Mg2AlGaTe2Se3 (C2/m)

This crystal was derived from Mg2Ga2S2Se3 (P-3m1; itself a constructed crystal) by replacing S by Te, then replacing 50% of the Ga by Al in an ordered pattern.

Structure relaxed by rev-vdW-DF2 in the program VASP. Relaxed separately: the machine-learned potential PET-OMAD-S+D3(BJ) and r2SCAN+D3(BJ) (VASP).

Computing times, on virtual CPUs of a shared Intel Xeon server
Method | k-points | One run
rev-vdW-DF2 (VASP) | 5×5×5 | 3.8 min on 16 CPUs
r2SCAN+D3(BJ) (VASP) | 5×5×5 | 3.8 min on 16 CPUs
HSE06+D3(BJ) (VASP) | 3×3×3 | 20 min on 16 CPUs
PET-OMAD-S+D3(BJ) | n/a | under 1 s on 1 CPU
One run is the wall time to compute the 18-atom cell from scratch, at fixed geometry with those k-points, plus any analysis of its bands, orbitals and charges, which differs between methods.

Method | Formation energy (eV/atom) | Volume per atom (Å³) | Bulk modulus (GPa)
rev-vdW-DF2 | −0.739 | 25.84 | n/a
PET-OMAD-S+D3(BJ) | −0.686 | 24.11 | 45
r2SCAN+D3(BJ) | −0.869 | 25.25 | n/a

It has no band gap in rev-vdW-DF2.

At 0 K, PET-OMAD-S+D3(BJ) finds no imaginary vibration in a supercell of 72 atoms.

The crystal is monoclinic (C2/m). Its primitive cell in extended XYZ format, in Å:
18
Lattice="-2.014 3.4884 0 -6.0043 -3.4666 -0.0012 4.0117 -0.0095 16.6563" pbc="T T T"
Mg -6.049 -1.167 1.547
Mg -1.969 -1.137 1.573
Mg 1.971 1.138 15.082
Mg -1.967 1.19 15.107
Te 0.01 2.331 13.435
Te -1.991 -1.15 13.529
Te -4.01 -2.315 3.125
Te -2.021 1.159 3.22
Al -0.018 2.315 10.897
Al -1.993 1.175 5.758
Ga -1.99 -1.149 10.982
Ga -4.012 -2.316 5.672
Se 1.993 3.476 16.646
Se -4.004 0.014 0.01
Se -0.003 2.324 6.758
Se -1.985 -1.146 6.746
Se -4.016 -2.319 9.909
Se -2.008 1.166 9.898

Mg has 3 Se at 2.77 to 2.82 and 3 Te at 2.82 to 2.83 Å; Al has 3 Se at 2.51 to 2.52 and 1 Te at 2.54 Å; Ga has 3 Se at 2.56 to 2.57 and 1 Te at 2.55 Å.